Relaxed point defects in Cd3TeS3Mg (P3m1)

Each is one defect in a periodic cell, named by the atoms that it adds and removes. Nearby atoms may have rearranged, and its site needn't be the most stable one. Unless it was free, the lattice is the bulk crystal's, which may come from another functional.

S in place of one Mg atom (Cd21Mg6S22Te7, charge -4), relaxed in r2SCAN+rVV10:
56
Lattice="-8.4496 -7.3176 0 -10.5621 3.6588 0 0 0 -13.7593" pbc="T T T"
Cd -14.918 -3.706 -13.755
Cd -6.384 -3.723 -13.728
Te -10.662 -1.258 -12.645
Te -2.175 -1.271 -12.603
Te -8.525 -4.952 -12.471
Te -12.731 -4.888 -12.525
Te -6.429 -1.251 -12.48
Te -14.845 -1.285 -12.408
Te -8.52 2.356 -12.373
Cd -10.578 -1.255 -9.814
Cd -2.062 -1.103 -9.77
Cd -12.809 -4.897 -9.678
Cd -8.509 -4.977 -9.575
Cd -6.332 -1.31 -9.63
Cd -14.76 -1.255 -9.501
Cd -8.602 2.312 -9.397
S -12.63 0.085 -9.081
S -10.683 -3.67 -8.986
S -6.369 -3.753 -8.893
S -14.902 -3.719 -8.863
S -8.482 -0.213 -8.866
S -4.249 -0.012 -8.939
S -0.059 -0.019 -8.764
Mg -12.602 0.409 -6.613
Mg -10.851 -3.321 -6.535
Mg -6.204 -3.961 -6.383
Mg -8.295 -0.787 -6.352
Mg -4.165 0.099 -6.441
Mg -15.062 -3.665 -6.338
S -14.36 -1.15 -6.151
S -12.708 -4.771 -5.867
S -2.082 -0.973 -5.861
S -10.752 -0.941 -5.866
S -7.833 1.574 -5.858
S -8.59 -3.474 -5.832
S -5.92 -1.482 -5.847
S -17.079 -2.477 -5.171
Cd -8.334 -4.911 -3.694
Cd -15.076 -1.389 -3.658
Cd -8.628 2.544 -3.716
Cd -10.67 -1.261 -3.358
Cd -2.201 -1.301 -3.406
Cd -6.427 -1.213 -3.388
Cd -12.738 -4.873 -3.33
S -10.545 -3.739 -2.599
S -12.878 -0.109 -2.614
S -8.553 -0.009 -2.567
S -14.858 -3.738 -2.482
S -4.299 -0.005 -2.522
S -0.127 -0.036 -2.523
S -6.369 -3.616 -2.443
Cd -10.578 -3.745 -0.107
Cd -12.854 -0.073 -0.124
Cd -8.509 -0.002 -0.083
Cd -4.331 -0.023 -0.023
Cd -10.551 3.586 -0.047

S in place of one Cd atom (Cd20Mg7S22Te7, charge +2), loosely relaxed in r2SCAN+rVV10:
56
Lattice="-8.4496 -7.3176 0 -10.5621 3.6588 0 0 0 -13.7593" pbc="T T T"
S -10.558 3.627 -13.226
Te -6.277 -1.224 -12.555
Te -12.928 -4.926 -12.521
Te -8.596 -4.92 -12.46
Te -10.379 -1.388 -12.53
Te -14.734 -1.044 -12.534
Te -1.951 -1.235 -12.402
Te -8.515 2.531 -12.405
Cd -12.66 -4.872 -9.667
Cd -14.799 -1.226 -9.675
Cd -10.564 -1.218 -9.671
Cd -6.334 -1.219 -9.691
Cd -8.448 -4.853 -9.49
Cd -2.112 -1.223 -9.382
Cd -8.436 2.43 -9.404
S -8.442 -7.298 -8.875
S -14.759 -3.642 -8.929
S -10.584 -3.645 -8.926
S -6.317 -3.642 -8.936
S -12.675 -0.036 -8.938
S -8.446 -0.036 -8.931
S -4.249 0.014 -8.935
Mg -14.776 -3.643 -6.465
Mg -10.578 -3.647 -6.463
Mg -6.329 -3.642 -6.471
Mg -12.675 -0.022 -6.471
Mg -8.445 -0.022 -6.465
Mg -4.247 0.008 -6.468
Mg -8.45 -7.305 -6.379
S -12.682 -4.876 -5.883
S -8.453 -4.842 -5.916
S -14.791 -1.209 -5.871
S -10.561 -1.216 -5.868
S -6.337 -1.217 -5.864
S -2.135 -1.234 -5.934
S -8.43 2.427 -5.929
Cd -8.459 -4.927 -3.369
Cd -2.043 -1.195 -3.381
Cd -8.506 2.483 -3.377
Cd -12.692 -4.88 -3.348
Cd -14.792 -1.185 -3.332
Cd -10.547 -1.208 -3.328
Cd -6.335 -1.215 -3.323
S -8.451 -7.308 -2.619
S -10.574 -3.663 -2.583
S -6.37 -3.66 -2.558
S -14.809 -3.644 -2.586
S -12.662 0.016 -2.554
S -8.437 0.036 -2.562
S -4.193 -0.015 -2.583
Cd -10.817 -3.794 -0.123
Cd -6.431 -3.7 -0.072
Cd -14.863 -3.458 -0.119
Cd -12.469 -0.107 -0.079
Cd -8.392 0.038 -0.08
Cd -4.13 -0.02 -0.105

S in place of one Cd atom (Cd20Mg7S22Te7, charge +1, atomic moments summing to 0.6 μB), loosely relaxed in r2SCAN+rVV10:
56
Lattice="-8.4496 -7.3176 0 -10.5621 3.6588 0 0 0 -13.7593" pbc="T T T"
S -10.569 3.574 -12.947
Te -10.438 -1.298 -12.559
Te -6.226 -1.246 -12.571
Te -14.754 -1.12 -12.555
Te -12.858 -4.889 -12.537
Te -8.588 -4.846 -12.452
Te -2.11 -1.25 -12.377
Te -8.427 2.421 -12.393
Cd -12.66 -4.868 -9.684
Cd -14.793 -1.226 -9.709
Cd -10.565 -1.215 -9.706
Cd -6.334 -1.218 -9.717
Cd -8.446 -4.846 -9.571
Cd -2.118 -1.219 -9.452
Cd -8.43 2.427 -9.488
S -8.438 -7.298 -8.9
S -14.758 -3.639 -8.918
S -10.582 -3.639 -8.921
S -6.311 -3.643 -8.934
S -12.676 -0.038 -8.928
S -8.447 -0.041 -8.924
S -4.257 0.022 -8.919
Mg -14.779 -3.645 -6.466
Mg -10.572 -3.641 -6.469
Mg -6.33 -3.647 -6.48
Mg -12.678 -0.017 -6.474
Mg -8.446 -0.019 -6.471
Mg -4.245 0.01 -6.466
Mg -8.447 -7.304 -6.418
S -12.677 -4.87 -5.879
S -8.452 -4.844 -5.911
S -14.792 -1.211 -5.86
S -10.564 -1.21 -5.857
S -6.337 -1.22 -5.864
S -2.131 -1.229 -5.928
S -8.433 2.427 -5.92
Cd -8.456 -4.959 -3.357
Cd -2.013 -1.177 -3.37
Cd -8.535 2.491 -3.363
Cd -12.687 -4.872 -3.342
Cd -14.794 -1.19 -3.316
Cd -10.552 -1.205 -3.313
Cd -6.337 -1.224 -3.322
S -14.813 -3.655 -2.597
S -10.565 -3.662 -2.589
S -6.373 -3.665 -2.561
S -12.67 0.026 -2.563
S -8.434 0.031 -2.571
S -4.194 -0.012 -2.61
S -8.449 -7.308 -2.543
Cd -10.753 -3.734 -0.111
Cd -6.427 -3.73 -0.063
Cd -14.882 -3.528 -0.118
Cd -12.536 -0.035 -0.071
Cd -8.359 -0.003 -0.079
Cd -4.127 0.039 -0.13

Te in place of one Cd atom (Cd20Mg7S21Te8, charge +2), loosely relaxed in r2SCAN+rVV10:
56
Lattice="-8.4496 -7.3176 0 -10.5621 3.6588 0 0 0 -13.7593" pbc="T T T"
Te -10.553 3.613 -13.521
Te -12.779 -4.916 -12.535
Te -10.468 -1.269 -12.537
Te -6.306 -1.233 -12.525
Te -14.795 -1.138 -12.54
Te -8.525 -4.837 -12.384
Te -2.111 -1.267 -12.336
Te -8.399 2.447 -12.327
Cd -12.653 -4.874 -9.691
Cd -14.798 -1.233 -9.699
Cd -10.569 -1.211 -9.696
Cd -6.338 -1.218 -9.677
Cd -8.442 -4.86 -9.394
Cd -2.115 -1.225 -9.309
Cd -8.435 2.428 -9.318
S -14.742 -3.642 -8.929
S -10.589 -3.635 -8.934
S -6.298 -3.641 -8.928
S -8.455 -0.051 -8.918
S -12.683 -0.049 -8.936
S -4.26 0.025 -8.929
S -8.444 -7.306 -8.81
Mg -14.752 -3.645 -6.473
Mg -10.587 -3.628 -6.478
Mg -6.31 -3.635 -6.473
Mg -12.688 -0.037 -6.479
Mg -8.452 -0.04 -6.465
Mg -4.264 0.022 -6.473
Mg -8.451 -7.307 -6.292
S -8.452 -4.812 -5.951
S -2.165 -1.246 -5.962
S -8.403 2.413 -5.957
S -12.667 -4.871 -5.865
S -14.793 -1.222 -5.857
S -10.573 -1.209 -5.854
S -6.339 -1.216 -5.859
Cd -8.461 -4.84 -3.412
Cd -2.129 -1.237 -3.418
Cd -8.429 2.442 -3.415
Cd -12.673 -4.873 -3.333
Cd -14.789 -1.205 -3.324
Cd -10.563 -1.203 -3.318
Cd -6.341 -1.21 -3.326
S -8.455 -7.308 -2.915
S -14.798 -3.657 -2.566
S -10.564 -3.652 -2.56
S -6.36 -3.657 -2.567
S -8.446 0.03 -2.556
S -4.208 -0.008 -2.573
S -12.677 0.017 -2.543
Cd -10.697 -3.7 -0.081
Cd -6.394 -3.671 -0.084
Cd -14.799 -3.556 -0.087
Cd -12.59 -0.075 -0.056
Cd -8.401 0.018 -0.07
Cd -4.198 -0.02 -0.093

Te in place of one Cd atom (Cd20Mg7S21Te8, charge +1, atomic moments summing to 0.6 μB), loosely relaxed in r2SCAN+rVV10:
56
Lattice="-8.4496 -7.3176 0 -10.5621 3.6588 0 0 0 -13.7593" pbc="T T T"
Te -10.507 3.625 -13.196
Te -14.799 -1.215 -12.558
Te -10.539 -1.189 -12.552
Te -12.707 -4.861 -12.538
Te -6.233 -1.244 -12.548
Te -8.554 -4.63 -12.331
Te -2.247 -1.276 -12.315
Te -8.262 2.256 -12.289
Cd -12.665 -4.87 -9.694
Cd -14.79 -1.22 -9.724
Cd -10.567 -1.22 -9.71
Cd -6.342 -1.218 -9.71
Cd -8.441 -4.889 -9.408
Cd -2.084 -1.195 -9.342
Cd -8.466 2.444 -9.35
S -14.748 -3.631 -8.939
S -10.596 -3.634 -8.931
S -6.289 -3.636 -8.936
S -8.455 -0.06 -8.927
S -12.678 -0.041 -8.948
S -4.269 0.031 -8.937
S -8.439 -7.301 -8.678
Mg -14.744 -3.66 -6.498
Mg -10.579 -3.607 -6.49
Mg -6.302 -3.633 -6.495
Mg -8.443 -0.051 -6.486
Mg -12.714 -0.036 -6.503
Mg -4.272 0.022 -6.494
Mg -8.449 -7.31 -6.018
S -8.447 -4.743 -5.959
S -2.227 -1.276 -5.977
S -8.342 2.37 -5.963
S -12.652 -4.867 -5.875
S -14.801 -1.243 -5.854
S -10.588 -1.188 -5.866
S -6.335 -1.223 -5.861
Cd -8.452 -4.806 -3.407
Cd -2.172 -1.257 -3.422
Cd -8.388 2.403 -3.406
Cd -12.675 -4.87 -3.349
Cd -14.804 -1.234 -3.323
Cd -10.582 -1.188 -3.337
Cd -6.34 -1.236 -3.333
S -0.002 -0.002 -3.319
S -10.57 -3.639 -2.582
S -8.446 -0.005 -2.561
S -4.225 0.002 -2.585
S -14.792 -3.674 -2.543
S -6.349 -3.667 -2.541
S -12.701 0.008 -2.549
Cd -14.827 -3.645 -0.055
Cd -10.671 -3.615 -0.106
Cd -8.383 -0.091 -0.079
Cd -12.658 -0.004 -0.058
Cd -4.183 0.071 -0.11
Cd -6.381 -3.704 -0.049

Mg in place of one S atom (Cd21Mg8S20Te7, charge +2), relaxed in r2SCAN+rVV10:
56
Lattice="-8.4496 -7.3176 0 -10.5621 3.6588 0 0 0 -13.7593" pbc="T T T"
Cd -10.675 -3.697 -13.694
Cd -6.285 -3.641 -13.704
Cd -12.563 -0.037 -13.709
Cd -8.421 -0.003 -13.728
Te -8.458 -4.973 -12.538
Te -12.782 -4.88 -12.452
Te -14.727 -1.17 -12.468
Te -6.292 -1.195 -12.478
Te -2.103 -1.198 -12.481
Te -8.455 2.491 -12.511
Te -10.475 -1.262 -12.438
Mg -10.549 3.647 -11.137
Cd -8.499 -4.001 -9.902
Cd -14.818 -1.311 -9.664
Cd -6.1 -1.129 -9.654
Cd -12.842 -4.917 -9.631
Cd -10.602 -1.154 -9.606
Cd -1.598 -1.2 -9.085
Cd -8.963 2.398 -9.083
S -15.042 -3.745 -8.936
S -10.715 -3.626 -8.885
S -6.285 -3.591 -8.887
S -8.379 -0.081 -8.892
S -12.73 -0.019 -8.868
S -3.951 -0.012 -8.902
Mg -14.814 -3.659 -6.5
Mg -4.217 0.007 -6.473
Mg -10.588 -3.677 -6.441
Mg -6.331 -3.656 -6.436
Mg -12.675 -0.09 -6.431
Mg -8.435 -0.1 -6.448
S -12.706 -4.878 -5.867
S -8.457 -4.871 -5.852
S -2.099 -1.264 -5.893
S -8.473 2.387 -5.903
S -10.555 -1.257 -5.805
S -14.81 -1.244 -5.832
S -6.3 -1.231 -5.819
Mg -10.564 3.654 -5.581
Cd -12.655 -4.865 -3.333
Cd -8.448 -4.713 -3.289
Cd -2.237 -1.325 -3.318
Cd -14.793 -1.23 -3.294
Cd -10.56 -1.234 -3.27
Cd -6.325 -1.23 -3.279
Cd -8.316 2.34 -3.327
S -10.559 3.652 -2.881
S -14.769 -3.668 -2.534
S -10.583 -3.663 -2.453
S -6.314 -3.657 -2.463
S -12.675 -0.038 -2.475
S -8.444 -0.034 -2.489
S -4.222 0.018 -2.539
Cd -10.573 3.317 -0.391
Cd -14.788 -3.554 -0.031
Cd -4.219 0.051 -0.032

Mg in place of one S atom (Cd21Mg8S20Te7, charge +4), loosely relaxed in r2SCAN+rVV10:
56
Lattice="-8.4496 -7.3176 0 -10.5621 3.6588 0 0 0 -13.7593" pbc="T T T"
Te -12.781 -4.916 -12.478
Te -8.508 -4.914 -12.512
Te -10.511 -1.281 -12.493
Te -14.816 -1.163 -12.478
Te -2.078 -1.245 -12.54
Te -8.496 2.441 -12.513
Te -6.339 -1.23 -12.424
Mg -0.022 -0.013 -11.311
Cd -8.392 -3.998 -9.816
Cd -2.881 -1.605 -9.833
Cd -7.694 2.008 -9.817
Cd -12.539 -4.806 -9.713
Cd -14.762 -1.33 -9.705
Cd -10.649 -1.136 -9.72
Cd -6.327 -1.207 -9.581
S -14.659 -3.669 -8.825
S -6.191 -3.643 -8.841
S -10.569 -3.543 -8.836
S -8.49 -0.087 -8.849
S -12.724 -0.043 -8.837
S -4.282 0.118 -8.841
Mg -14.762 -3.651 -6.356
Mg -6.315 -3.653 -6.367
Mg -10.567 -3.639 -6.364
Mg -12.676 -0.009 -6.363
Mg -8.451 -0.009 -6.371
Mg -4.229 0.019 -6.365
S -8.445 -4.872 -5.885
S -2.112 -1.217 -5.877
S -8.442 2.444 -5.883
S -12.659 -4.872 -5.823
S -14.785 -1.221 -5.823
S -10.562 -1.206 -5.83
S -6.333 -1.214 -5.833
Mg -8.446 -7.315 -5.617
Cd -12.656 -4.875 -3.299
Cd -8.45 -4.713 -3.34
Cd -2.257 -1.31 -3.334
Cd -14.793 -1.239 -3.298
Cd -10.575 -1.206 -3.305
Cd -6.334 -1.225 -3.302
Cd -8.3 2.357 -3.339
S -10.561 3.655 -2.863
S -14.767 -3.664 -2.496
S -6.325 -3.657 -2.501
S -10.571 -3.644 -2.503
S -12.687 -0.024 -2.498
S -8.45 -0.022 -2.515
S -4.24 0.007 -2.509
Cd -8.459 -7.313 -0.431
Cd -10.748 -3.689 -0.03
Cd -6.324 -3.614 -0.023
Cd -14.775 -3.549 -0.018
Cd -12.625 -0.16 -0.022
Cd -8.431 -0.105 -0.043
Cd -4.304 0.006 -0.034

Mg in place of one S atom (Cd21Mg8S20Te7, charge -2), loosely relaxed in r2SCAN+rVV10:
56
Lattice="-8.4496 -7.3176 0 -10.5621 3.6588 0 0 0 -13.7593" pbc="T T T"
Cd -10.546 -3.644 -13.758
Cd -12.676 0.01 -13.757
Cd -6.332 -3.62 -13.659
Cd -4.238 -0.064 -13.711
Cd -8.417 0.036 -13.726
Cd -14.773 -3.667 -13.636
Te -8.444 -5.153 -12.87
Te -1.896 -1.106 -12.765
Te -8.652 2.565 -12.699
Te -10.538 -1.224 -12.459
Te -12.641 -4.902 -12.426
Te -14.753 -1.19 -12.395
Te -6.359 -1.196 -12.365
Cd -8.476 -4.904 -10.04
Cd -2.207 -1.306 -9.996
Cd -8.336 2.355 -9.956
Cd -12.677 -4.895 -9.609
Cd -14.8 -1.255 -9.584
Cd -10.579 -1.235 -9.636
Cd -6.365 -1.235 -9.537
S -10.573 3.594 -9.304
S -10.503 -3.707 -8.909
S -6.43 -3.733 -8.918
S -4.186 -0.05 -8.868
S -12.692 0.018 -8.855
S -14.821 -3.713 -8.815
S -8.483 0.029 -8.826
Mg -0.058 -0.025 -6.979
Mg -6.44 -3.747 -6.462
Mg -14.906 -3.672 -6.361
Mg -10.546 -3.744 -6.445
Mg -12.668 0.045 -6.4
Mg -4.173 -0.032 -6.416
Mg -8.534 0.075 -6.374
S -8.488 -5.095 -5.851
S -6.38 -1.234 -5.914
S -12.716 -4.895 -5.835
S -10.587 -1.262 -5.841
S -14.827 -1.209 -5.84
S -1.986 -1.149 -5.776
S -8.698 2.557 -5.726
Mg -18.911 -3.633 -4.111
Cd -6.422 -1.167 -3.364
Cd -12.437 -4.884 -3.263
Cd -14.821 -1.302 -3.261
Cd -10.632 -1.119 -3.249
Cd -8.218 -4.881 -2.789
Cd -2.15 -1.087 -2.823
S -10.455 -3.525 -2.529
S -12.781 -0.028 -2.527
S -8.47 -0.043 -2.504
S -4.434 0.078 -2.477
S -14.486 -3.649 -2.423
S -6.1 -3.46 -2.417
Cd -8.371 2.6 -2.434
Cd -0.102 -0.007 -1.329

Mg in place of one S atom (Cd21Mg8S20Te7, charge -4), loosely relaxed in r2SCAN+rVV10:
56
Lattice="-8.4496 -7.3176 0 -10.5621 3.6588 0 0 0 -13.7593" pbc="T T T"
Cd -8.427 0.105 -13.713
Te -14.855 -1.115 -12.664
Te -12.673 -4.825 -12.627
Te -10.649 -1.179 -12.631
Te -6.28 -1.228 -12.644
Te -1.908 -1.042 -12.525
Te -8.613 2.601 -12.524
Te -8.522 -4.641 -11.948
Cd -12.674 -4.865 -9.817
Cd -14.756 -1.194 -9.843
Cd -10.583 -1.228 -9.815
Cd -6.352 -1.222 -9.826
Cd -2.168 -1.196 -9.732
Cd -8.43 2.427 -9.711
Cd -8.427 -4.876 -8.964
S -14.746 -3.606 -8.991
S -8.463 -0.068 -8.968
S -12.674 -0.007 -8.956
S -10.689 -3.592 -8.862
S -6.178 -3.581 -8.865
S -4.298 0.049 -8.946
S -10.577 3.537 -8.82
Mg -14.724 -3.66 -6.544
Mg -12.714 -0.015 -6.489
Mg -8.451 -0.046 -6.506
Mg -4.271 0.009 -6.49
Mg -10.581 -3.619 -6.42
Mg -6.294 -3.635 -6.409
Mg -10.564 3.609 -6.3
S -8.443 -4.846 -6.138
S -8.332 2.381 -6.087
S -2.222 -1.259 -5.991
S -12.654 -4.882 -5.832
S -14.789 -1.263 -5.827
S -10.588 -1.188 -5.821
S -6.36 -1.205 -5.817
Cd -16.852 -4.188 -3.54
Cd -1.952 -0.816 -3.353
Cd -12.391 -4.876 -3.225
Cd -10.673 -1.269 -3.179
Cd -14.921 -1.179 -3.194
Cd -6.517 -1.21 -3.184
Cd -8.419 -6.143 -3.004
S -10.266 -3.691 -2.588
S -6.532 -3.67 -2.609
S -4.363 0.006 -2.575
S -12.798 0.081 -2.623
S -14.491 -3.626 -2.548
S -8.618 0.165 -2.509
Mg -10.304 2.094 -1.831
Cd -8.433 -6.568 -0.262
Cd -6.65 -3.787 -0.101
Cd -14.876 -3.668 -0.067
Cd -10.399 -3.709 -0.08
Cd -4.095 -0.021 -0.077
Cd -12.741 0.207 -0.102

Mg in place of one S atom (Cd21Mg8S20Te7, charge +3, atomic moments summing to 0.3 μB), relaxed in r2SCAN+rVV10:
56
Lattice="-8.4496 -7.3176 0 -10.5621 3.6588 0 0 0 -13.7593" pbc="T T T"
Te -8.479 -4.899 -12.574
Te -2.084 -1.226 -12.576
Te -8.498 2.447 -12.565
Te -12.746 -4.906 -12.468
Te -10.516 -1.269 -12.48
Te -14.798 -1.167 -12.482
Te -6.331 -1.218 -12.452
Mg -8.462 -7.309 -11.103
Cd -8.442 -4.386 -9.755
Cd -2.5 -1.416 -9.751
Cd -8.027 2.192 -9.759
Cd -12.632 -4.846 -9.679
Cd -14.769 -1.258 -9.697
Cd -10.602 -1.179 -9.692
Cd -6.322 -1.234 -9.627
S -6.264 -3.666 -8.861
S -14.738 -3.643 -8.861
S -10.594 -3.604 -8.861
S -8.461 -0.061 -8.873
S -12.692 -0.022 -8.866
S -4.258 0.055 -8.865
Mg -10.576 -3.652 -6.401
Mg -6.32 -3.659 -6.399
Mg -14.778 -3.644 -6.401
Mg -12.668 -0.01 -6.404
Mg -8.453 -0.011 -6.409
Mg -4.23 0.013 -6.402
S -8.451 -4.871 -5.868
S -6.335 -1.218 -5.85
S -2.116 -1.221 -5.861
S -8.444 2.439 -5.868
S -12.678 -4.874 -5.84
S -14.78 -1.215 -5.833
S -10.561 -1.217 -5.84
Mg -8.449 -7.317 -5.642
Cd -12.664 -4.875 -3.311
Cd -8.453 -4.731 -3.313
Cd -2.236 -1.304 -3.308
Cd -14.779 -1.237 -3.304
Cd -10.57 -1.211 -3.31
Cd -6.333 -1.222 -3.32
Cd -8.316 2.367 -3.314
S -10.561 3.656 -2.829
S -14.764 -3.66 -2.498
S -6.314 -3.654 -2.525
S -10.581 -3.645 -2.507
S -12.677 -0.028 -2.494
S -8.448 -0.026 -2.522
S -4.242 0.009 -2.521
Cd -8.465 -7.309 -0.356
Cd -10.714 -3.677 -0.017
Cd -14.76 -3.568 -0.004
Cd -6.296 -3.605 -0.037
Cd -12.618 -0.123 0
Cd -8.438 -0.092 -0.036
Cd -4.293 0.025 -0.034

Mg in place of one S atom (Cd21Mg8S20Te7, charge -1, atomic moments summing to 0.5 μB), loosely relaxed in r2SCAN+rVV10:
56
Lattice="-8.4496 -7.3176 0 -10.5621 3.6588 0 0 0 -13.7593" pbc="T T T"
Cd -14.798 -3.655 -13.663
Cd -10.593 -3.636 -13.685
Cd -12.679 -0.034 -13.736
Cd -4.264 -0.034 -13.7
Cd -8.379 -0.014 -13.632
Te -1.891 -1.096 -12.897
Te -8.458 -5.108 -12.833
Te -8.647 2.546 -12.692
Te -12.699 -4.902 -12.414
Te -6.305 -1.268 -12.358
Te -14.8 -1.178 -12.432
Te -10.544 -1.217 -12.408
Cd -2.101 -1.242 -10.053
Cd -8.435 -4.839 -10.018
Cd -8.297 2.382 -9.941
Cd -12.643 -4.882 -9.597
Cd -14.764 -1.218 -9.608
Cd -10.545 -1.214 -9.589
Cd -6.305 -1.229 -9.524
S -10.521 3.643 -9.3
S -10.477 -3.69 -8.882
S -6.388 -3.717 -8.887
S -4.106 -0.049 -8.897
S -12.662 0.086 -8.892
S -14.783 -3.676 -8.838
S -8.424 0.049 -8.838
Mg -8.468 -7.301 -6.97
Mg -10.519 -3.726 -6.423
Mg -6.389 -3.721 -6.432
Mg -14.867 -3.64 -6.386
Mg -4.139 -0.009 -6.438
Mg -12.629 0.064 -6.429
Mg -8.476 0.096 -6.388
S -6.326 -1.21 -5.902
S -8.446 -5.075 -5.772
S -12.698 -4.878 -5.843
S -14.771 -1.185 -5.842
S -10.541 -1.229 -5.843
S -1.935 -1.124 -5.747
S -8.65 2.584 -5.741
Mg -18.778 -3.654 -4.117
Cd -6.299 -1.276 -3.355
Cd -12.643 -4.855 -3.275
Cd -14.848 -1.295 -3.268
Cd -10.623 -1.071 -3.277
Cd -2.151 -1.137 -2.957
Cd -8.639 -4.881 -2.805
S -14.732 -3.687 -2.462
S -6.327 -3.651 -2.539
S -10.712 -3.454 -2.459
S -12.793 -0.012 -2.522
S -4.35 0.056 -2.483
S -8.393 -0.247 -2.424
Cd -8.522 2.309 -2.36
Cd -8.556 -7.275 -1.262
Cd -6.362 -3.635 -0.005

Mg in place of one Te atom (Cd21Mg8S21Te6, charge +2), relaxed in r2SCAN+rVV10:
56
Lattice="-8.4496 -7.3176 0 -10.5621 3.6588 0 0 0 -13.7593" pbc="T T T"
Cd -4.254 -0.16 -13.753
Cd -8.298 -6.498 -13.738
Cd -14.518 -3.545 -13.734
Te -10.573 -1.451 -12.705
Te -6.464 -1.355 -12.651
Te -14.933 -1.011 -12.68
Te -8.426 2.706 -12.687
Te -12.335 -4.927 -12.56
Te -1.83 -1.006 -12.549
Mg -10.549 -6.115 -10.443
Cd -10.411 -1.306 -9.917
Cd -14.773 -1.247 -9.891
Cd -6.326 -1.09 -9.866
Cd -8.584 2.431 -9.909
Cd -13.092 -4.739 -9.813
Cd -2.215 -1.684 -9.803
S -8.637 -7.251 -9.102
S -10.562 -3.853 -9.124
S -4.077 0.079 -9.086
S -8.447 0.04 -8.988
S -15.036 -3.587 -8.897
S -6.075 -3.461 -8.869
S -12.582 -0.294 -8.924
Cd -8.164 -4.731 -8.757
Mg -10.607 -3.652 -6.559
Mg -4.173 0.031 -6.551
Mg -8.424 0.029 -6.5
Mg -10.581 3.602 -6.543
Mg -14.809 -3.643 -6.419
Mg -6.151 -3.538 -6.38
Mg -12.618 -0.049 -6.441
S -8.392 -4.852 -6.055
S -12.668 -4.868 -5.914
S -10.498 -1.255 -5.897
S -2.103 -1.238 -5.919
S -6.284 -1.12 -5.87
S -8.477 2.465 -5.87
S -14.722 -1.224 -5.802
Cd -8.39 -4.846 -3.417
Cd -12.593 -4.864 -3.325
Cd -10.484 -1.228 -3.312
Cd -6.296 -1.16 -3.289
Cd -2.036 -1.159 -3.331
Cd -8.419 2.505 -3.278
Cd -14.73 -1.188 -3.233
S -6.321 -3.627 -2.567
S -12.591 0.056 -2.553
S -8.407 -7.228 -2.513
S -10.473 -3.669 -2.542
S -14.693 -3.65 -2.506
S -4.16 0.018 -2.515
S -8.417 0.058 -2.538
Cd -9.815 -3.994 -0.021
Cd -6.909 -3.941 -0.017
Cd -12.628 0.068 -0.039
Cd -8.554 0.156 0.001

Mg in place of one Te atom (Cd21Mg8S21Te6, charge +4), relaxed in r2SCAN+rVV10:
56
Lattice="-8.4496 -7.3176 0 -10.5621 3.6588 0 0 0 -13.7593" pbc="T T T"
Cd -12.67 -0.051 -13.676
Te -14.849 -1.355 -12.585
Te -2.083 -1.172 -12.585
Te -8.391 2.544 -12.567
Te -12.5 -5.059 -12.546
Te -10.473 -1.376 -12.397
Te -6.495 -1.389 -12.376
Mg -8.475 -2.409 -10.406
Cd -12.634 -4.696 -9.755
Cd -14.973 -1.242 -9.787
Cd -2.086 -1.175 -9.782
Cd -8.33 2.368 -9.756
Cd -6.001 -0.987 -9.46
Cd -10.938 -0.949 -9.526
S -6.531 -3.55 -9.076
S -10.41 -3.514 -9.061
S -8.465 -0.156 -9.071
S -14.774 -3.632 -8.956
S -13.013 0.129 -8.89
S -3.989 0.229 -8.873
S -10.482 3.372 -8.839
Cd -8.486 -5.174 -8.688
Mg -8.456 -0.023 -6.554
Mg -14.779 -3.661 -6.492
Mg -10.586 -3.582 -6.492
Mg -6.325 -3.617 -6.503
Mg -12.773 0.022 -6.436
Mg -4.169 0.053 -6.419
Mg -10.547 3.468 -6.348
S -8.461 -4.912 -5.977
S -10.602 -1.161 -5.961
S -6.323 -1.189 -5.988
S -12.643 -4.831 -5.928
S -14.849 -1.23 -5.904
S -8.384 2.367 -5.902
S -2.148 -1.245 -5.807
Cd -12.676 -4.93 -3.395
Cd -14.741 -1.263 -3.365
Cd -10.575 -1.161 -3.409
Cd -6.383 -1.195 -3.438
Cd -8.37 2.367 -3.366
Cd -8.44 -4.918 -3.34
Cd -2.182 -1.308 -3.278
S -10.541 -3.655 -2.693
S -6.339 -3.663 -2.682
S -10.551 3.61 -2.702
S -14.749 -3.694 -2.588
S -4.284 -0.042 -2.553
S -8.465 -0.041 -2.523
S -12.669 -0.065 -2.448
Cd -10.839 -3.543 -0.272
Cd -6.043 -3.548 -0.256
Cd -10.523 3.334 -0.265
Cd -14.589 -3.806 -0.108
Cd -4.357 -0.176 -0.065
Cd -8.477 0.064 -0.022
